Relaxed structures: P-3m1 ZrSe2(0001) on P63mc MgTe(10-10)

8 cells of ZrSe2(0001) on 3 of MgTe(10-10), with [11-20] along [0001]; the film is strained by +3.9% and −2.1% in the plane and +0.0% along its normal. The learned potential PET-MAD placed the film on the substrate, for up to three pairs of terminations. DFT then relaxed up to 6 Å on each side of the interface, with the rest of the substrate held and the rest of the film rigid, and the same atoms of each slab alone.

The interface (30 Mg, 64 Se, 30 Te and 32 Zr atoms), relaxed in r2SCAN+rVV10:
156
Lattice="0 7.4361 0 -13.6631 0 0 0 0 56" pbc="T T F"
Te -9.111 4.424 7.209
Te -4.556 4.424 7.209
Te -0.002 4.424 7.209
Mg -13.662 6.939 8.069
Mg -9.107 6.939 8.069
Mg -4.553 6.939 8.069
Mg -11.387 3.749 8.632
Mg -6.833 3.749 8.632
Mg -2.278 3.749 8.632
Te -11.383 0.881 8.766
Te -6.829 0.881 8.766
Te -2.275 0.881 8.766
Te -11.386 4.636 11.336
Te -6.832 4.636 11.336
Te -2.277 4.636 11.336
Mg -11.387 7.42 11.428
Mg -6.833 7.42 11.428
Mg -2.279 7.42 11.428
Te -9.109 0.947 12.681
Te -4.554 0.947 12.681
Te 0 0.947 12.681
Mg -9.109 3.738 12.681
Mg -4.554 3.738 12.681
Mg 0 3.738 12.681
Mg -9.109 0.02 15.311
Mg -4.554 0.02 15.311
Mg 0 0.02 15.311
Te -9.109 4.665 15.311
Te -4.554 4.665 15.311
Te 0 4.665 15.311
Te -11.386 0.947 16.625
Te -6.832 0.947 16.625
Te -2.277 0.947 16.625
Mg -11.386 3.738 16.625
Mg -6.832 3.738 16.625
Mg -2.277 3.738 16.625
Mg -11.386 0.02 19.255
Mg -6.832 0.02 19.255
Mg -2.277 0.02 19.255
Te -11.386 4.665 19.255
Te -6.832 4.665 19.255
Te -2.277 4.665 19.255
Te -9.109 0.994 20.488
Te -4.555 0.994 20.493
Te 0.001 0.976 20.477
Mg -9.103 3.781 20.608
Mg -4.56 3.783 20.612
Mg 0 3.762 20.606
Mg -13.66 0.03 23.071
Mg -9.159 0.14 23.117
Mg -4.512 0.137 23.123
Te -0.002 4.655 23.291
Te -9.11 4.769 23.268
Te -4.546 4.765 23.279
Te -6.839 1.116 24.251
Mg -11.339 3.544 24.331
Te -11.434 0.867 24.402
Te -2.227 0.851 24.402
Mg -2.32 3.536 24.354
Mg -6.831 3.856 24.546
Se -6.833 4.872 27.215
Se -10.28 3.05 27.284
Se -3.412 3.066 27.292
Se -0.005 4.919 27.331
Se -10.27 6.783 27.333
Se -3.422 6.768 27.34
Se -13.659 1.194 27.359
Se -6.848 1.16 27.385
Zr -9.072 1.165 28.882
Zr -2.233 1.187 28.9
Zr -12.536 3.049 28.901
Zr -5.705 3.018 28.881
Zr -9.135 4.913 28.863
Zr -2.291 4.927 28.882
Zr -12.494 6.786 28.902
Zr -5.643 6.774 28.877
Se -11.326 1.208 30.441
Se -4.486 1.189 30.41
Se -7.941 3.082 30.408
Se -1.117 3.066 30.442
Se -11.339 4.901 30.435
Se -4.541 4.878 30.439
Se -7.916 6.721 30.399
Se -1.095 6.763 30.437
Se -13.575 1.19 33.471
Se -6.744 1.19 33.471
Se -10.159 3.05 33.471
Se -3.328 3.05 33.471
Se -13.575 4.909 33.471
Se -6.744 4.909 33.471
Se -10.159 6.768 33.471
Se -3.328 6.768 33.471
Zr -8.996 1.193 35.026
Zr -2.164 1.193 35.026
Zr -12.411 3.052 35.026
Zr -5.58 3.052 35.026
Zr -8.996 4.911 35.026
Zr -2.164 4.911 35.026
Zr -12.411 6.77 35.026
Zr -5.58 6.77 35.026
Se -11.257 1.193 36.58
Se -4.426 1.193 36.58
Se -7.841 3.052 36.58
Se -1.01 3.052 36.58
Se -11.257 4.911 36.58
Se -4.426 4.911 36.58
Se -7.841 6.77 36.58
Se -1.01 6.77 36.58
Se -13.575 1.19 39.664
Se -6.744 1.19 39.664
Se -10.159 3.05 39.664
Se -3.328 3.05 39.664
Se -13.575 4.909 39.664
Se -6.744 4.909 39.664
Se -10.159 6.768 39.664
Se -3.328 6.768 39.664
Zr -8.996 1.193 41.219
Zr -2.164 1.193 41.219
Zr -12.411 3.052 41.219
Zr -5.58 3.052 41.219
Zr -8.996 4.911 41.219
Zr -2.164 4.911 41.219
Zr -12.411 6.77 41.219
Zr -5.58 6.77 41.219
Se -11.257 1.193 42.773
Se -4.426 1.193 42.773
Se -7.841 3.052 42.773
Se -1.01 3.052 42.773
Se -11.257 4.911 42.773
Se -4.426 4.911 42.773
Se -7.841 6.77 42.773
Se -1.01 6.77 42.773
Se -13.521 1.195 45.779
Se -6.69 1.195 45.779
Se -10.105 3.054 45.779
Se -3.274 3.054 45.779
Se -13.521 4.913 45.779
Se -6.69 4.913 45.779
Se -10.105 6.772 45.779
Se -3.274 6.772 45.779
Zr -8.937 1.188 47.321
Zr -2.106 1.188 47.321
Zr -12.353 3.047 47.321
Zr -5.521 3.047 47.321
Zr -8.937 4.906 47.321
Zr -2.106 4.906 47.321
Zr -12.353 6.765 47.321
Zr -5.521 6.765 47.321
Se -11.186 1.197 48.866
Se -4.354 1.197 48.866
Se -7.77 3.056 48.866
Se -0.939 3.056 48.866
Se -11.186 4.915 48.866
Se -4.354 4.915 48.866
Se -7.77 6.774 48.866
Se -0.939 6.774 48.866

The strained slab of P-3m1 ZrSe2(0001) alone (64 Se and 32 Zr atoms), relaxed in r2SCAN+rVV10:
96
Lattice="0 7.4361 0 -13.6631 0 0 0 0 34.56" pbc="T T F"
Se -6.836 1.201 6.535
Se -0.004 1.202 6.535
Se -10.25 3.06 6.535
Se -3.419 3.06 6.531
Se -6.835 4.919 6.534
Se -0.004 4.919 6.534
Se -10.251 6.779 6.536
Se -3.421 6.778 6.532
Zr -9.085 1.193 8.084
Zr -2.257 1.193 8.08
Zr -12.502 3.054 8.081
Zr -5.669 3.055 8.08
Zr -9.086 4.912 8.081
Zr -2.254 4.911 8.079
Zr -12.502 6.773 8.082
Zr -5.67 6.772 8.081
Se -11.332 1.203 9.623
Se -4.502 1.202 9.623
Se -7.916 3.062 9.623
Se -1.087 3.062 9.62
Se -11.332 4.921 9.622
Se -4.502 4.92 9.622
Se -7.916 6.78 9.623
Se -1.086 6.78 9.622
Se -13.58 1.188 12.634
Se -6.749 1.188 12.634
Se -10.165 3.047 12.634
Se -3.333 3.047 12.634
Se -13.58 4.906 12.634
Se -6.749 4.906 12.634
Se -10.165 6.765 12.634
Se -3.333 6.765 12.634
Zr -9.001 1.19 14.189
Zr -2.169 1.19 14.189
Zr -12.416 3.049 14.189
Zr -5.585 3.049 14.189
Zr -9.001 4.908 14.189
Zr -2.169 4.908 14.189
Zr -12.416 6.767 14.189
Zr -5.585 6.767 14.189
Se -11.262 1.19 15.742
Se -4.431 1.19 15.742
Se -7.846 3.049 15.742
Se -1.015 3.049 15.742
Se -11.262 4.908 15.742
Se -4.431 4.908 15.742
Se -7.846 6.767 15.742
Se -1.015 6.767 15.742
Se -13.58 1.188 18.827
Se -6.749 1.188 18.827
Se -10.165 3.047 18.827
Se -3.333 3.047 18.827
Se -13.58 4.906 18.827
Se -6.749 4.906 18.827
Se -10.165 6.765 18.827
Se -3.333 6.765 18.827
Zr -9.001 1.19 20.381
Zr -2.169 1.19 20.381
Zr -12.416 3.049 20.381
Zr -5.585 3.049 20.381
Zr -9.001 4.908 20.381
Zr -2.169 4.908 20.381
Zr -12.416 6.767 20.381
Zr -5.585 6.767 20.381
Se -11.262 1.19 21.935
Se -4.431 1.19 21.935
Se -7.846 3.049 21.935
Se -1.015 3.049 21.935
Se -11.262 4.908 21.935
Se -4.431 4.908 21.935
Se -7.846 6.767 21.935
Se -1.015 6.767 21.935
Se -13.526 1.192 24.941
Se -6.695 1.192 24.941
Se -10.11 3.051 24.941
Se -3.279 3.051 24.941
Se -13.526 4.91 24.941
Se -6.695 4.91 24.941
Se -10.11 6.769 24.941
Se -3.279 6.769 24.941
Zr -8.942 1.185 26.484
Zr -2.111 1.185 26.484
Zr -12.358 3.044 26.484
Zr -5.526 3.044 26.484
Zr -8.942 4.903 26.484
Zr -2.111 4.903 26.484
Zr -12.358 6.762 26.484
Zr -5.526 6.762 26.484
Se -11.191 1.194 28.029
Se -4.359 1.194 28.029
Se -7.775 3.053 28.029
Se -0.944 3.053 28.029
Se -11.191 4.912 28.029
Se -4.359 4.912 28.029
Se -7.775 6.771 28.029
Se -0.944 6.771 28.029
